Relaxed structures: NaCuMnTe2

Superlattices of NaCuMnTe2 and NaCuMnSe2 were built with (0001) interfaces. Each has n planes of Te and then n of Se, and n was varied. Each stands free: its atoms and lattice relaxed, so the two kinds of layer share one in-plane lattice. The two pure crystals are given unstrained, in the same structure.

NaCuMnTe2 (P3m1), spin-polarized, relaxed in PBEsol (VASP):
{"group": "P3m1", "cell": {"a": 4.299, "c": 7.687}, "sites": [["Cu", "1b", "1/3", "2/3", 0.3792], ["Mn", "1c", "2/3", "1/3", 0.586], ["Na", "1a", 0, 0, 0.9973], ["Te", "1b", "1/3", "2/3", 0.7272], ["Te", "1c", "2/3", "1/3", 0.2493]]}

NaCuMnTe2 (P3m1), spin-polarized, relaxed in r2SCAN (VASP):
{"group": "P3m1", "cell": {"a": 4.388, "c": 7.696}, "sites": [["Cu", "1b", "1/3", "2/3", 0.3705], ["Mn", "1c", "2/3", "1/3", 0.5901], ["Na", "1a", 0, 0, 0.0018], ["Te", "1b", "1/3", "2/3", 0.729], ["Te", "1c", "2/3", "1/3", 0.2475]]}

NaCuMnTe2 (P3m1), spin-polarized, relaxed in BEEF-vdW (VASP):
{"group": "P3m1", "cell": {"a": 4.436, "c": 7.77}, "sites": [["Cu", "1b", "1/3", "2/3", 0.3752], ["Mn", "1c", "2/3", "1/3", 0.5882], ["Na", "1a", 0, 0, 0.9973], ["Te", "1b", "1/3", "2/3", 0.7312], ["Te", "1c", "2/3", "1/3", 0.247]]}

NaCuMnTeSe (P3m1), 1 + 1 superlattice, spin-polarized, relaxed in PBEsol (VASP):
{"group": "P3m1", "cell": {"a": 4.166, "c": 7.429}, "sites": [["Cu", "1b", "1/3", "2/3", 0.3893], ["Mn", "1c", "2/3", "1/3", 0.6011], ["Na", "1a", 0, 0, 0.9757], ["Se", "1b", "1/3", "2/3", 0.7233], ["Te", "1c", "2/3", "1/3", 0.2496]]}

NaCuMnTeSe (P3m1), 1 + 1 superlattice, spin-polarized, relaxed in r2SCAN (VASP):
{"group": "P3m1", "cell": {"a": 4.241, "c": 7.431}, "sites": [["Cu", "1b", "1/3", "2/3", 0.3801], ["Mn", "1c", "2/3", "1/3", 0.6041], ["Na", "1a", 0, 0, 0.9822], ["Se", "1b", "1/3", "2/3", 0.7253], ["Te", "1c", "2/3", "1/3", 0.2474]]}

NaCuMnTeSe (P3m1), 1 + 1 superlattice, spin-polarized, relaxed in BEEF-vdW (VASP):
{"group": "P3m1", "cell": {"a": 4.295, "c": 7.507}, "sites": [["Cu", "1b", "1/3", "2/3", 0.3828], ["Mn", "1c", "2/3", "1/3", 0.6024], ["Na", "1a", 0, 0, 0.9793], ["Se", "1b", "1/3", "2/3", 0.7275], ["Te", "1c", "2/3", "1/3", 0.247]]}

NaCuMnTeSe (P3m1), 2 + 2 superlattice, spin-polarized, relaxed in HSE06 (VASP):
{"group": "P3m1", "cell": {"a": 4.296, "c": 14.955}, "sites": [["Cu", "1b", "1/3", "2/3", 0.1934], ["Cu", "1b", "1/3", "2/3", 0.6645], ["Mn", "1c", "2/3", "1/3", 0.3121], ["Mn", "1c", "2/3", "1/3", 0.782], ["Na", "1a", 0, 0, 0.0047], ["Na", "1a", 0, 0, 0.5043], ["Se", "1b", "1/3", "2/3", 0.3704], ["Se", "1c", "2/3", "1/3", 0.6162], ["Te", "1b", "1/3", "2/3", 0.8588], ["Te", "1c", "2/3", "1/3", 0.1327]]}

NaCuMnTeSe (P3m1), 2 + 2 superlattice, spin-polarized, relaxed in PBEsol (VASP):
{"group": "P3m1", "cell": {"a": 4.172, "c": 14.857}, "sites": [["Cu", "1b", "1/3", "2/3", 0.204], ["Cu", "1b", "1/3", "2/3", 0.6727], ["Mn", "1c", "2/3", "1/3", 0.3104], ["Mn", "1c", "2/3", "1/3", 0.7768], ["Na", "1a", 0, 0, 0.4997], ["Na", "1a", 0, 0, 0.9989], ["Se", "1b", "1/3", "2/3", 0.3706], ["Se", "1c", "2/3", "1/3", 0.6153], ["Te", "1b", "1/3", "2/3", 0.8562], ["Te", "1c", "2/3", "1/3", 0.1343]]}

NaCuMnTeSe (P3m1), 2 + 2 superlattice, spin-polarized, relaxed in r2SCAN (VASP):
{"group": "P3m1", "cell": {"a": 4.251, "c": 14.847}, "sites": [["Cu", "1b", "1/3", "2/3", 0.1991], ["Cu", "1b", "1/3", "2/3", 0.6693], ["Mn", "1c", "2/3", "1/3", 0.3118], ["Mn", "1c", "2/3", "1/3", 0.779], ["Na", "1a", 0, 0, 0.0022], ["Na", "1a", 0, 0, 0.5017], ["Se", "1b", "1/3", "2/3", 0.3713], ["Se", "1c", "2/3", "1/3", 0.6142], ["Te", "1b", "1/3", "2/3", 0.8576], ["Te", "1c", "2/3", "1/3", 0.1329]]}

NaCuMnTeSe (P3m1), 2 + 2 superlattice, spin-polarized, relaxed in BEEF-vdW (VASP):
{"group": "P3m1", "cell": {"a": 4.307, "c": 14.983}, "sites": [["Cu", "1b", "1/3", "2/3", 0.2003], ["Cu", "1b", "1/3", "2/3", 0.6711], ["Mn", "1c", "2/3", "1/3", 0.311], ["Mn", "1c", "2/3", "1/3", 0.7782], ["Na", "1a", 0, 0, 0.0009], ["Na", "1a", 0, 0, 0.5009], ["Se", "1b", "1/3", "2/3", 0.3721], ["Se", "1c", "2/3", "1/3", 0.614], ["Te", "1b", "1/3", "2/3", 0.858], ["Te", "1c", "2/3", "1/3", 0.1324]]}

NaCuMnTeSe (P3m1), 3 + 3 superlattice, spin-polarized, relaxed in HSE06 (VASP):
{"group": "P3m1", "cell": {"a": 4.291, "c": 22.437}, "sites": [["Cu", "1b", "1/3", "2/3", 0.1338], ["Cu", "1b", "1/3", "2/3", 0.4456], ["Cu", "1b", "1/3", "2/3", 0.7826], ["Mn", "1c", "2/3", "1/3", 0.2126], ["Mn", "1c", "2/3", "1/3", 0.5267], ["Mn", "1c", "2/3", "1/3", 0.8591], ["Na", "1a", 0, 0, 0.0075], ["Na", "1a", 0, 0, 0.3402], ["Na", "1a", 0, 0, 0.6544], ["Se", "1b", "1/3", "2/3", 0.2516], ["Se", "1b", "1/3", "2/3", 0.5655], ["Se", "1c", "2/3", "1/3", 0.4156], ["Te", "1b", "1/3", "2/3", 0.9106], ["Te", "1c", "2/3", "1/3", 0.0931], ["Te", "1c", "2/3", "1/3", 0.7403]]}

NaCuMnTeSe (P3m1), 3 + 3 superlattice, spin-polarized, relaxed in PBEsol (VASP):
{"group": "P3m1", "cell": {"a": 4.162, "c": 22.315}, "sites": [["Cu", "1b", "1/3", "2/3", 0.1412], ["Cu", "1b", "1/3", "2/3", 0.4514], ["Cu", "1b", "1/3", "2/3", 0.7884], ["Mn", "1c", "2/3", "1/3", 0.2117], ["Mn", "1c", "2/3", "1/3", 0.5243], ["Mn", "1c", "2/3", "1/3", 0.856], ["Na", "1a", 0, 0, 0.0043], ["Na", "1a", 0, 0, 0.3381], ["Na", "1a", 0, 0, 0.6485], ["Se", "1b", "1/3", "2/3", 0.2521], ["Se", "1b", "1/3", "2/3", 0.5645], ["Se", "1c", "2/3", "1/3", 0.4157], ["Te", "1b", "1/3", "2/3", 0.9085], ["Te", "1c", "2/3", "1/3", 0.0944], ["Te", "1c", "2/3", "1/3", 0.7402]]}

NaCuMnTeSe (P3m1), 3 + 3 superlattice, spin-polarized, relaxed in r2SCAN (VASP):
{"group": "P3m1", "cell": {"a": 4.247, "c": 22.298}, "sites": [["Cu", "1b", "1/3", "2/3", 0.1382], ["Cu", "1b", "1/3", "2/3", 0.4477], ["Cu", "1b", "1/3", "2/3", 0.7853], ["Mn", "1c", "2/3", "1/3", 0.213], ["Mn", "1c", "2/3", "1/3", 0.5249], ["Mn", "1c", "2/3", "1/3", 0.8574], ["Na", "1a", 0, 0, 0.0067], ["Na", "1a", 0, 0, 0.3388], ["Na", "1a", 0, 0, 0.652], ["Se", "1b", "1/3", "2/3", 0.2528], ["Se", "1b", "1/3", "2/3", 0.5645], ["Se", "1c", "2/3", "1/3", 0.4144], ["Te", "1b", "1/3", "2/3", 0.91], ["Te", "1c", "2/3", "1/3", 0.094], ["Te", "1c", "2/3", "1/3", 0.7393]]}

NaCuMnTeSe (P3m1), 3 + 3 superlattice, spin-polarized, relaxed in BEEF-vdW (VASP):
{"group": "P3m1", "cell": {"a": 4.302, "c": 22.498}, "sites": [["Cu", "1b", "1/3", "2/3", 0.1383], ["Cu", "1b", "1/3", "2/3", 0.4499], ["Cu", "1b", "1/3", "2/3", 0.7865], ["Mn", "1c", "2/3", "1/3", 0.2119], ["Mn", "1c", "2/3", "1/3", 0.5253], ["Mn", "1c", "2/3", "1/3", 0.8568], ["Na", "1a", 0, 0, 0.0048], ["Na", "1a", 0, 0, 0.3383], ["Na", "1a", 0, 0, 0.6509], ["Se", "1b", "1/3", "2/3", 0.253], ["Se", "1b", "1/3", "2/3", 0.5661], ["Se", "1c", "2/3", "1/3", 0.4151], ["Te", "1b", "1/3", "2/3", 0.9101], ["Te", "1c", "2/3", "1/3", 0.0931], ["Te", "1c", "2/3", "1/3", 0.739]]}

NaCuMnSe2 (P3m1), spin-polarized, relaxed in HSE06 (VASP):
{"group": "P3m1", "cell": {"a": 4.15, "c": 7.213}, "sites": [["Cu", "1b", "1/3", "2/3", 0.3478], ["Mn", "1c", "2/3", "1/3", 0.5986], ["Na", "1a", 0, 0, 0.0097], ["Se", "1b", "1/3", "2/3", 0.7311], ["Se", "1c", "2/3", "1/3", 0.2519]]}

NaCuMnSe2 (P3m1), spin-polarized, relaxed in PBEsol (VASP):
{"group": "P3m1", "cell": {"a": 4.058, "c": 7.125}, "sites": [["Cu", "1b", "1/3", "2/3", 0.3687], ["Mn", "1c", "2/3", "1/3", 0.5918], ["Na", "1a", 0, 0, 0.0006], ["Se", "1b", "1/3", "2/3", 0.7269], ["Se", "1c", "2/3", "1/3", 0.2509]]}

NaCuMnSe2 (P3m1), spin-polarized, relaxed in r2SCAN (VASP):
{"group": "P3m1", "cell": {"a": 4.113, "c": 7.152}, "sites": [["Cu", "1b", "1/3", "2/3", 0.3591], ["Mn", "1c", "2/3", "1/3", 0.5949], ["Na", "1a", 0, 0, 0.0055], ["Se", "1b", "1/3", "2/3", 0.73], ["Se", "1c", "2/3", "1/3", 0.2494]]}

NaCuMnSe2 (P3m1), spin-polarized, relaxed in BEEF-vdW (VASP):
{"group": "P3m1", "cell": {"a": 4.177, "c": 7.213}, "sites": [["Cu", "1b", "1/3", "2/3", 0.3621], ["Mn", "1c", "2/3", "1/3", 0.5941], ["Na", "1a", 0, 0, 0.0029], ["Se", "1b", "1/3", "2/3", 0.731], ["Se", "1c", "2/3", "1/3", 0.2489]]}
